Relaxed structures from a DFT study of a free-standing (011) film of 8 cation layers cut from polar orthorhombic (Pca21) HfO2; polar axis c, at -3% biaxial strain, with 1 × (OH⁻ added on the positive face and H⁺ added on the negative face) per 35 Å² cell

They can include metastable forms, forms that only their symmetry keeps from distorting, and reference structures, such as a clean host or a free molecule. Many lattices were held, and may come from another functional. Learned potentials proposed many of the starting structures, and made any amorphous part.

A film (2 H, 16 Hf and 33 O atoms), relaxed in r2SCAN+rVV10:
51
Lattice="5.068 0 0 0 6.8952 0 0 0 30.6" pbc="T T F"
H 4.445 0.049 6.993
O 4.879 6.541 7.744
O 3.851 1.789 9.526
Hf 0.069 0.215 9.586
O 1.294 1.845 9.589
O 0.858 5.211 10.004
O 3.362 4.335 10.125
Hf 0.006 3.37 10.163
Hf 2.634 1.728 11.19
O 3.779 6.807 11.214
Hf 2.326 5.312 11.474
O 1.213 0.268 11.576
O 4.325 2.629 11.935
O 1.543 3.377 11.877
Hf 4.827 0.074 13.135
O 3.716 5.037 13.117
O 1.197 5.385 13.429
O 3.033 1.047 13.458
Hf 0.139 3.57 13.517
O 0.61 1.633 14.079
Hf 2.693 5.212 14.996
O 3.817 3.336 15.082
Hf 2.336 1.707 15.221
O 4.372 6.418 15.159
O 1.339 3.62 15.331
O 1.73 6.747 15.85
O 3.628 1.501 16.923
Hf 4.833 3.353 16.93
O 3.443 5.046 17.006
Hf 0.024 6.738 17.052
O 1.081 1.798 17.271
O 0.863 4.912 17.64
O 3.885 3.288 18.725
Hf 2.605 1.624 18.782
Hf 2.529 4.964 18.865
O 3.913 6.747 18.885
O 1.409 6.845 19.145
O 1.526 3.222 19.597
O 3.681 1.671 20.738
O 3.728 4.897 20.744
Hf 4.943 6.743 20.661
Hf 0.191 3.284 21.195
O 1.156 5.233 21.239
O 1.066 1.338 21.408
Hf 2.7 1.574 22.533
Hf 2.705 4.998 22.52
O 3.983 6.733 22.565
O 1.501 3.316 22.806
O 3.924 3.285 22.844
H 0.819 6.717 23.607
O 1.791 6.709 23.593

A film (2 H, 16 Hf and 33 O atoms), relaxed in r2SCAN+rVV10:
51
Lattice="5.068 0 0 0 6.8952 0 0 0 30.5" pbc="T T F"
H 0.096 5.99 6.988
O 4.897 6.632 7.641
Hf 0.067 0.225 9.496
O 3.841 1.794 9.451
O 1.287 1.859 9.501
O 0.846 5.205 9.907
O 3.35 4.337 10.032
Hf 5.061 3.367 10.09
Hf 2.62 1.727 11.102
O 3.76 6.806 11.124
Hf 2.312 5.312 11.379
O 1.187 0.266 11.467
O 1.527 3.378 11.792
O 4.304 2.628 11.859
Hf 4.81 0.077 13.043
O 3.703 5.039 13.026
O 1.183 5.394 13.336
O 3.009 1.035 13.371
Hf 0.125 3.576 13.431
O 0.592 1.636 13.99
Hf 2.678 5.218 14.903
O 3.798 3.337 14.991
Hf 2.317 1.71 15.132
O 4.361 6.416 15.068
O 1.322 3.627 15.24
O 1.716 6.75 15.763
O 3.614 1.502 16.831
Hf 4.816 3.356 16.837
O 3.427 5.049 16.915
Hf 0.01 6.739 16.962
O 1.068 1.804 17.176
O 0.847 4.912 17.549
O 3.868 3.29 18.632
Hf 2.589 1.626 18.688
Hf 2.513 4.965 18.773
O 3.894 6.748 18.794
O 1.389 6.849 19.047
O 1.51 3.223 19.504
O 3.667 1.674 20.645
Hf 4.929 6.745 20.568
O 3.716 4.897 20.651
Hf 0.176 3.285 21.102
O 1.144 5.235 21.142
O 1.053 1.339 21.314
Hf 2.686 1.576 22.439
Hf 2.692 4.999 22.426
O 3.969 6.735 22.471
O 1.487 3.318 22.711
O 3.91 3.286 22.752
H 0.805 6.719 23.512
O 1.777 6.71 23.499

A film (2 H, 16 Hf and 33 O atoms), relaxed in r2SCAN+rVV10:
51
Lattice="5.068 0 0 0 6.8952 0 0 0 30.2" pbc="T T F"
H 4.447 0.015 6.991
O 4.888 6.507 7.739
O 3.88 1.775 9.504
Hf 0.095 0.197 9.574
O 1.322 1.827 9.567
O 0.888 5.196 9.996
O 3.392 4.315 10.118
Hf 0.036 3.353 10.152
Hf 2.662 1.71 11.162
O 3.807 6.798 11.198
Hf 2.359 5.304 11.465
O 1.236 0.261 11.568
O 4.347 2.597 11.923
O 1.571 3.358 11.86
Hf 4.865 0.046 13.14
O 3.758 5.041 13.091
O 1.246 5.379 13.407
O 3.075 0.962 13.495
Hf 0.156 3.57 13.489
O 0.628 1.61 14.096
O 3.819 3.339 14.99
Hf 2.709 5.194 14.998
Hf 2.372 1.773 15.203
O 4.467 6.248 15.246
O 1.301 3.665 15.292
O 1.89 6.764 15.91
O 3.733 1.612 16.82
Hf 4.876 3.431 16.903
Hf 0.138 0.07 17.011
O 1.208 1.912 17.117
O 3.148 4.567 17.079
O 0.639 5.057 17.696
O 3.845 6.769 18.622
Hf 2.686 1.73 18.687
Hf 2.367 5.21 18.834
O 1.309 0.171 18.94
O 4.392 2.89 18.958
O 1.821 3.331 19.53
O 3.708 5.072 20.495
Hf 4.892 6.86 20.458
O 3.188 1.136 20.698
Hf 0.1 3.523 20.844
O 1.212 5.354 20.806
O 0.679 1.586 21.278
Hf 2.643 5.123 22.309
Hf 2.354 1.755 22.383
O 3.792 3.295 22.392
O 4.442 6.322 22.526
O 1.367 3.582 22.655
H 0.158 6.476 23.09
O 1.973 6.847 23.209

A film (2 H, 16 Hf and 33 O atoms), relaxed in r2SCAN+rVV10:
51
Lattice="5.068 0 0 0 6.8952 0 0 0 30.5" pbc="T T F"
H 0.175 5.999 7.015
O 4.968 6.628 7.678
Hf 0.124 0.212 9.537
O 1.344 1.842 9.547
O 3.895 1.783 9.492
O 0.911 5.196 9.941
O 3.419 4.355 10.05
Hf 0.05 3.36 10.117
Hf 2.677 1.711 11.148
O 3.823 6.796 11.17
Hf 2.374 5.295 11.413
O 1.246 0.245 11.514
O 1.589 3.369 11.823
O 4.355 2.646 11.883
Hf 4.864 0.057 13.085
O 3.754 5.035 13.077
O 3.078 1.051 13.389
O 1.231 5.371 13.393
Hf 0.177 3.557 13.466
O 0.658 1.62 14.014
O 3.871 3.327 15.018
Hf 2.723 5.188 14.955
O 4.375 6.438 15.129
Hf 2.386 1.695 15.163
O 1.373 3.598 15.303
O 1.785 6.742 15.792
O 3.627 1.584 16.89
Hf 4.902 3.374 16.883
O 3.416 4.924 16.964
Hf 0.052 6.793 16.988
O 1.078 1.752 17.216
O 0.845 4.99 17.568
Hf 2.637 1.61 18.751
O 4.086 3.265 18.809
Hf 2.538 5.027 18.811
O 4.037 6.778 18.795
O 1.528 6.836 19.207
O 1.608 3.267 19.405
O 3.591 5.034 20.637
O 3.564 1.585 20.652
Hf 4.958 3.305 20.728
Hf 4.974 6.768 20.706
O 1.026 5.053 21.229
O 0.977 1.582 21.327
Hf 2.611 1.508 22.536
Hf 2.622 5.115 22.522
O 4.013 6.752 22.473
O 3.973 3.322 22.572
O 1.771 6.75 23.326
O 1.67 3.324 23.39
H 0.698 3.322 23.485

A film (2 H, 16 Hf and 33 O atoms), relaxed in r2SCAN+rVV10:
51
Lattice="5.068 0 0 0 6.8952 0 0 0 30.7" pbc="T T F"
H 4.321 6.791 7.02
O 5.014 6.786 7.678
Hf 0.08 6.787 9.601
O 1.296 1.612 9.748
O 3.89 1.727 9.674
O 3.889 4.949 9.673
O 1.296 5.068 9.748
Hf 0.123 3.339 10.001
Hf 2.662 1.591 11.277
Hf 2.662 5.086 11.277
O 4 6.786 11.413
O 3.981 3.338 11.624
O 1.426 3.339 11.699
O 1.47 6.787 11.752
O 3.47 1.57 13.318
O 3.47 5.107 13.318
Hf 4.953 6.787 13.274
Hf 4.993 3.339 13.432
O 0.911 1.599 13.787
O 0.911 5.078 13.788
Hf 2.544 1.598 15.171
O 3.994 3.338 15.217
Hf 2.544 5.079 15.171
O 4.042 6.786 15.199
O 1.496 3.338 15.629
O 1.547 6.786 15.71
O 3.477 1.62 17.072
Hf 4.962 3.338 17.094
O 3.477 5.056 17.071
Hf 4.956 6.786 17.076
O 0.897 1.616 17.587
O 0.897 5.06 17.586
Hf 2.546 1.617 18.948
Hf 2.546 5.058 18.947
O 4.015 3.338 18.96
O 4.033 6.785 18.957
O 1.531 3.338 19.494
O 1.562 6.785 19.519
O 3.531 1.615 20.81
O 3.531 5.06 20.81
Hf 4.896 3.338 20.893
Hf 4.948 6.785 20.888
O 0.948 1.64 21.459
O 0.947 5.035 21.461
O 3.967 6.786 22.647
Hf 2.57 1.539 22.695
O 3.92 3.337 22.734
Hf 2.569 5.137 22.696
O 1.706 6.785 23.464
O 1.641 3.338 23.591
H 0.67 3.338 23.68
